Relaxed crystal structures

Mo31O45(TeO3) (R3), relaxed in r2SCAN+U:
{"group": "R3", "cell": {"a": 10.682, "c": 29.491}, "sites": [["Mo", "3a", 0, 0, 0], ["Mo", "3a", 0, 0, 0.0958], ["Mo", "3a", 0, 0, 0.2484], ["Mo", "3a", 0, 0, 0.345], ["Mo", "3a", 0, 0, 0.5029], ["Mo", "3a", 0, 0, 0.7479], ["Mo", "3a", 0, 0, 0.8436], ["Mo", "9b", 0.0009, 0.5004, 0.5946], ["Mo", "9b", 0.0013, 0.5009, 0.0954], ["Mo", "9b", 0.0082, 0.5018, 0.9997], ["Mo", "9b", 0.166, 0.3351, 0.1788], ["Mo", "9b", 0.1666, 0.8317, 0.0833], ["Mo", "9b", 0.1666, 0.8325, 0.8316], ["Mo", "9b", 0.1689, 0.8285, 0.6788], ["Mo", "9b", 0.1703, 0.3409, 0.5805], ["O", "9b", 0.0005, 0.6533, 0.5462], ["O", "9b", 0.0003, 0.846, 0.7958], ["O", "9b", 0.002, 0.1558, 0.048], ["O", "9b", 0.0024, 0.6549, 0.0467], ["O", "9b", 0.0052, 0.1654, 0.5458], ["O", "9b", 0.0105, 0.176, 0.3811], ["O", "9b", 0.0113, 0.8125, 0.6288], ["O", "9b", 0.0121, 0.3337, 0.1301], ["O", "9b", 0.0128, 0.8337, 0.1304], ["O", "9b", 0.0147, 0.3357, 0.6308], ["O", "9b", 0.0159, 0.1789, 0.8793], ["O", "9b", 0.154, 0.1521, 0.2968], ["O", "9b", 0.1638, 0.4855, 0.3795], ["O", "9b", 0.167, 0.4867, 0.8802], ["O", "9b", 0.1669, 0.6781, 0.1313], ["O", "9b", 0.169, 0.6764, 0.6304], ["Te", "3a", 0, 0, 0.6155]]}

NbMo31O48 (R3), relaxed in r2SCAN+U:
{"group": "R3", "cell": {"a": 10.59, "c": 29.73}, "sites": [["Nb", "3a", 0, 0, 0], ["Mo", "3a", 0, 0, 0.0917], ["Mo", "3a", 0, 0, 0.2481], ["Mo", "3a", 0, 0, 0.3434], ["Mo", "3a", 0, 0, 0.4986], ["Mo", "3a", 0, 0, 0.5936], ["Mo", "3a", 0, 0, 0.7479], ["Mo", "3a", 0, 0, 0.8433], ["Mo", "9b", 0, 0.4994, 0.3434], ["Mo", "9b", 0.0004, 0.5001, 0.5934], ["Mo", "9b", 0.0005, 0.5002, 0.8435], ["Mo", "9b", 0.0001, 0.5003, 0.998], ["Mo", "9b", 0.1664, 0.833, 0.4268], ["Mo", "9b", 0.1674, 0.832, 0.0818], ["Mo", "9b", 0.1667, 0.8328, 0.5815], ["Mo", "9b", 0.1668, 0.833, 0.8312], ["O", "9b", 0, 0.1557, 0.5461], ["O", "9b", 0.0002, 0.345, 0.2956], ["O", "9b", 0.0001, 0.6549, 0.5457], ["O", "9b", 0.0004, 0.8453, 0.7957], ["O", "9b", 0.0018, 0.1602, 0.0457], ["O", "9b", 0.0124, 0.1781, 0.3792], ["O", "9b", 0.0117, 0.1784, 0.879], ["O", "9b", 0.0119, 0.334, 0.1293], ["O", "9b", 0.0116, 0.6781, 0.3791], ["O", "9b", 0.0116, 0.833, 0.629], ["O", "9b", 0.0118, 0.8336, 0.1287], ["O", "9b", 0.1553, 0.1549, 0.2957], ["O", "9b", 0.1662, 0.6772, 0.1297], ["O", "9b", 0.167, 0.4883, 0.3789], ["O", "9b", 0.167, 0.4881, 0.8792], ["O", "9b", 0.1692, 0.6776, 0.6297]]}

WMo31O48 (R3), relaxed in r2SCAN+U:
{"group": "R3", "cell": {"a": 10.58, "c": 29.799}, "sites": [["W", "3a", 0, 0, 0], ["Mo", "3a", 0, 0, 0.0948], ["Mo", "3a", 0, 0, 0.2493], ["Mo", "3a", 0, 0, 0.3446], ["Mo", "3a", 0, 0, 0.4996], ["Mo", "3a", 0, 0, 0.5949], ["Mo", "3a", 0, 0, 0.7492], ["Mo", "3a", 0, 0, 0.8446], ["Mo", "9b", 0.0001, 0.5, 0.4993], ["Mo", "9b", 0, 0.4998, 0.5946], ["Mo", "9b", 0.0001, 0.5, 0.9993], ["Mo", "9b", 0.1667, 0.3334, 0.428], ["Mo", "9b", 0.1667, 0.3336, 0.5827], ["Mo", "9b", 0.1671, 0.3343, 0.6779], ["Mo", "9b", 0.1667, 0.8326, 0.0828], ["Mo", "9b", 0.1666, 0.8331, 0.178], ["O", "9b", 0, 0.655, 0.047], ["O", "9b", 0.0002, 0.655, 0.547], ["O", "9b", 0.0001, 0.8451, 0.7969], ["O", "9b", 0.0007, 0.1559, 0.0472], ["O", "9b", 0.0117, 0.1782, 0.3803], ["O", "9b", 0.0116, 0.1783, 0.8802], ["O", "9b", 0.0117, 0.3334, 0.6303], ["O", "9b", 0.0119, 0.3336, 0.1304], ["O", "9b", 0.0117, 0.8331, 0.1303], ["O", "9b", 0.012, 0.8331, 0.6304], ["O", "9b", 0.1551, 0.0001, 0.5472], ["O", "9b", 0.1551, 0.155, 0.297], ["O", "9b", 0.1663, 0.4882, 0.3802], ["O", "9b", 0.1665, 0.6777, 0.1305], ["O", "9b", 0.1667, 0.4884, 0.8803], ["O", "9b", 0.1672, 0.6775, 0.6302]]}

Mo31SbO48 (R3), relaxed in r2SCAN+U:
{"group": "R3", "cell": {"a": 10.661, "c": 29.61}, "sites": [["Mo", "3a", 0, 0, 0], ["Mo", "3a", 0, 0, 0.0957], ["Mo", "3a", 0, 0, 0.248], ["Mo", "3a", 0, 0, 0.3444], ["Mo", "3a", 0, 0, 0.4988], ["Mo", "3a", 0, 0, 0.7474], ["Mo", "3a", 0, 0, 0.8431], ["Mo", "9b", 0.0002, 0.4999, 0.0942], ["Mo", "9b", 0.0008, 0.4999, 0.5942], ["Mo", "9b", 0.0065, 0.5021, 0.9989], ["Mo", "9b", 0.1665, 0.8324, 0.0826], ["Mo", "9b", 0.1667, 0.3334, 0.8314], ["Mo", "9b", 0.1667, 0.3355, 0.1781], ["Mo", "9b", 0.1683, 0.829, 0.6782], ["Mo", "9b", 0.1693, 0.8279, 0.5813], ["Sb", "3a", 0, 0, 0.6015], ["O", "9b", 0.0001, 0.6535, 0.546], ["O", "9b", 0.0015, 0.1547, 0.048], ["O", "9b", 0.0006, 0.846, 0.7954], ["O", "9b", 0.0024, 0.6552, 0.0464], ["O", "9b", 0.0054, 0.1581, 0.5463], ["O", "9b", 0.01, 0.1764, 0.3805], ["O", "9b", 0.0124, 0.3343, 0.13], ["O", "9b", 0.0129, 0.8141, 0.6298], ["O", "9b", 0.0134, 0.8335, 0.1306], ["O", "9b", 0.0144, 0.1783, 0.879], ["O", "9b", 0.0146, 0.3354, 0.6301], ["O", "9b", 0.1541, 0.1519, 0.2962], ["O", "9b", 0.1652, 0.4867, 0.3788], ["O", "9b", 0.1658, 0.4868, 0.8797], ["O", "9b", 0.1661, 0.6777, 0.1301], ["O", "9b", 0.1689, 0.6757, 0.63]]}

VMo31O48 (R3), relaxed in r2SCAN+U:
{"group": "R3", "cell": {"a": 10.571, "c": 29.703}, "sites": [["V", "3a", 0, 0, 0], ["Mo", "3a", 0, 0, 0.0966], ["Mo", "3a", 0, 0, 0.2522], ["Mo", "3a", 0, 0, 0.3474], ["Mo", "3a", 0, 0, 0.5018], ["Mo", "3a", 0, 0, 0.5974], ["Mo", "3a", 0, 0, 0.7519], ["Mo", "3a", 0, 0, 0.8472], ["Mo", "9b", 0.0003, 0.4993, 0.8474], ["Mo", "9b", 0.0004, 0.5002, 0.0973], ["Mo", "9b", 0.0001, 0.5005, 0.5021], ["Mo", "9b", 0.0023, 0.502, 0.5978], ["Mo", "9b", 0.0032, 0.5012, 0.7513], ["Mo", "9b", 0.1673, 0.3349, 0.5858], ["Mo", "9b", 0.1667, 0.3353, 0.6808], ["Mo", "9b", 0.1666, 0.8331, 0.3354], ["O", "9b", 0.0003, 0.6559, 0.5498], ["O", "9b", 0.0013, 0.3454, 0.7993], ["O", "9b", 0.0019, 0.1564, 0.5496], ["O", "9b", 0.0027, 0.1501, 0.0473], ["O", "9b", 0.0108, 0.1784, 0.3829], ["O", "9b", 0.0112, 0.3339, 0.6331], ["O", "9b", 0.0113, 0.6777, 0.383], ["O", "9b", 0.0114, 0.8336, 0.1331], ["O", "9b", 0.0117, 0.1777, 0.8831], ["O", "9b", 0.0122, 0.8336, 0.6332], ["O", "9b", 0.1555, 0.1553, 0.7996], ["O", "9b", 0.1558, 0.1554, 0.2998], ["O", "9b", 0.1662, 0.4882, 0.3831], ["O", "9b", 0.1667, 0.4871, 0.8835], ["O", "9b", 0.1676, 0.6807, 0.1326], ["O", "9b", 0.1717, 0.1595, 0.9673]]}

CrMo31O48 (R3), relaxed in r2SCAN+U:
{"group": "R3", "cell": {"a": 10.569, "c": 29.671}, "sites": [["Cr", "3a", 0, 0, 0], ["Mo", "3a", 0, 0, 0.095], ["Mo", "3a", 0, 0, 0.2508], ["Mo", "3a", 0, 0, 0.3459], ["Mo", "3a", 0, 0, 0.5005], ["Mo", "3a", 0, 0, 0.5961], ["Mo", "3a", 0, 0, 0.7504], ["Mo", "3a", 0, 0, 0.8456], ["Mo", "9b", 0.0004, 0.4991, 0.8461], ["Mo", "9b", 0.0005, 0.5002, 0.0959], ["Mo", "9b", 0.003, 0.5012, 0.7498], ["Mo", "9b", 0.0035, 0.5031, 0.5966], ["Mo", "9b", 0.1661, 0.8327, 0.834], ["Mo", "9b", 0.1668, 0.3354, 0.6793], ["Mo", "9b", 0.1665, 0.8331, 0.3339], ["Mo", "9b", 0.168, 0.3363, 0.5845], ["O", "9b", 0.0005, 0.6562, 0.5484], ["O", "9b", 0.0014, 0.3455, 0.7979], ["O", "9b", 0.0024, 0.1496, 0.0456], ["O", "9b", 0.0025, 0.157, 0.5484], ["O", "9b", 0.0108, 0.1782, 0.3814], ["O", "9b", 0.0112, 0.3342, 0.6317], ["O", "9b", 0.0114, 0.6777, 0.3816], ["O", "9b", 0.0119, 0.1775, 0.8816], ["O", "9b", 0.0123, 0.8333, 0.6317], ["O", "9b", 0.0116, 0.8339, 0.1317], ["O", "9b", 0.1557, 0.1555, 0.7981], ["O", "9b", 0.1562, 0.1555, 0.2983], ["O", "9b", 0.1662, 0.4882, 0.3817], ["O", "9b", 0.1667, 0.4866, 0.8823], ["O", "9b", 0.1679, 0.6811, 0.1312], ["O", "9b", 0.1699, 0.1575, 0.9664]]}

Mo31O45(SeO3) (R3), relaxed in r2SCAN+U:
{"group": "R3", "cell": {"a": 10.645, "c": 29.564}, "sites": [["Mo", "3a", 0, 0, 0], ["Mo", "3a", 0, 0, 0.0957], ["Mo", "3a", 0, 0, 0.2495], ["Mo", "3a", 0, 0, 0.3455], ["Mo", "3a", 0, 0, 0.5042], ["Mo", "3a", 0, 0, 0.7493], ["Mo", "3a", 0, 0, 0.845], ["Mo", "9b", 0.0011, 0.5009, 0.0961], ["Mo", "9b", 0.0006, 0.501, 0.5954], ["Mo", "9b", 0.005, 0.5002, 0.0006], ["Mo", "9b", 0.1658, 0.3345, 0.1792], ["Mo", "9b", 0.1665, 0.832, 0.0839], ["Mo", "9b", 0.1665, 0.8323, 0.8327], ["Mo", "9b", 0.1665, 0.3362, 0.5814], ["Mo", "9b", 0.1688, 0.8304, 0.6792], ["O", "9b", 0.0003, 0.6544, 0.5473], ["O", "9b", 0.0006, 0.3452, 0.7973], ["O", "9b", 0.001, 0.6546, 0.0475], ["O", "9b", 0.0017, 0.1558, 0.0479], ["O", "9b", 0.0038, 0.1657, 0.5457], ["O", "9b", 0.0114, 0.1771, 0.3814], ["O", "9b", 0.0124, 0.8248, 0.6301], ["O", "9b", 0.0117, 0.8335, 0.1307], ["O", "9b", 0.0132, 0.3351, 0.6314], ["O", "9b", 0.0147, 0.1789, 0.8805], ["O", "9b", 0.1544, 0.1541, 0.2977], ["O", "9b", 0.1543, 0.1543, 0.7971], ["O", "9b", 0.1645, 0.487, 0.3805], ["O", "9b", 0.1668, 0.6784, 0.1318], ["O", "9b", 0.1676, 0.4873, 0.881], ["O", "9b", 0.1681, 0.678, 0.631], ["Se", "3a", 0, 0, 0.6182]]}

Mo31O45(SO3) (R3), relaxed in r2SCAN+U:
{"group": "R3", "cell": {"a": 10.599, "c": 29.719}, "sites": [["Mo", "3a", 0, 0, 0], ["Mo", "3a", 0, 0, 0.0954], ["Mo", "3a", 0, 0, 0.2499], ["Mo", "3a", 0, 0, 0.3457], ["Mo", "3a", 0, 0, 0.5001], ["Mo", "3a", 0, 0, 0.5958], ["Mo", "3a", 0, 0, 0.8391], ["Mo", "9b", 0.0016, 0.5015, 0.5944], ["Mo", "9b", 0.0044, 0.5019, 0.9992], ["Mo", "9b", 0.1651, 0.3338, 0.8333], ["Mo", "9b", 0.1658, 0.8322, 0.1788], ["Mo", "9b", 0.1669, 0.3367, 0.4303], ["Mo", "9b", 0.1669, 0.3372, 0.6776], ["Mo", "9b", 0.1667, 0.8324, 0.0832], ["Mo", "9b", 0.168, 0.8316, 0.5822], ["O", "9b", 0.0001, 0.3455, 0.0474], ["O", "9b", 0.0005, 0.6557, 0.7977], ["O", "9b", 0.0002, 0.8452, 0.0475], ["O", "9b", 0.0011, 0.8458, 0.5479], ["O", "9b", 0.012, 0.183, 0.6297], ["O", "9b", 0.0116, 0.3346, 0.8811], ["O", "9b", 0.0132, 0.1789, 0.1309], ["O", "9b", 0.0126, 0.6782, 0.6306], ["O", "9b", 0.0126, 0.8405, 0.8795], ["O", "9b", 0.0139, 0.835, 0.3813], ["O", "9b", 0.157, 0.0044, 0.2975], ["O", "9b", 0.1594, 0.6798, 0.3807], ["O", "9b", 0.1612, 0.0056, 0.8017], ["O", "9b", 0.1661, 0.677, 0.8812], ["O", "9b", 0.167, 0.4881, 0.1311], ["O", "9b", 0.1677, 0.4905, 0.6304], ["S", "3a", 0, 0, 0.7146]]}

Mo31PO48 (R3), relaxed in r2SCAN+U:
{"group": "R3", "cell": {"a": 10.53, "c": 30.014}, "sites": [["Mo", "3a", 0, 0, 0], ["Mo", "3a", 0, 0, 0.0943], ["Mo", "3a", 0, 0, 0.2522], ["Mo", "3a", 0, 0, 0.3473], ["Mo", "3a", 0, 0, 0.4987], ["Mo", "3a", 0, 0, 0.5933], ["Mo", "3a", 0, 0, 0.8425], ["Mo", "9b", 0.0018, 0.5024, 0.8448], ["Mo", "9b", 0.0016, 0.5035, 0.7497], ["Mo", "9b", 0.0028, 0.4986, 0.3435], ["Mo", "9b", 0.1651, 0.3353, 0.3333], ["Mo", "9b", 0.165, 0.3387, 0.4302], ["Mo", "9b", 0.1668, 0.3374, 0.8348], ["Mo", "9b", 0.1668, 0.8319, 0.9289], ["Mo", "9b", 0.1667, 0.8326, 0.5822], ["P", "3a", 0, 0, 0.7351], ["O", "9b", 0.001, 0.658, 0.7971], ["O", "9b", 0.0015, 0.8456, 0.5462], ["O", "9b", 0.0033, 0.6563, 0.2973], ["O", "9b", 0.0101, 0.1776, 0.6292], ["O", "9b", 0.01, 0.3338, 0.3809], ["O", "9b", 0.0132, 0.3388, 0.8826], ["O", "9b", 0.0136, 0.1768, 0.1306], ["O", "9b", 0.0151, 0.8341, 0.8813], ["O", "9b", 0.0158, 0.8315, 0.3811], ["O", "9b", 0.15, 0.1386, 0.7117], ["O", "9b", 0.1557, 0.0007, 0.3001], ["O", "9b", 0.159, 0.1549, 0.0467], ["O", "9b", 0.1655, 0.4927, 0.4711], ["O", "9b", 0.1658, 0.6732, 0.8829], ["O", "9b", 0.1671, 0.4872, 0.6312], ["O", "9b", 0.167, 0.4876, 0.1297]]}
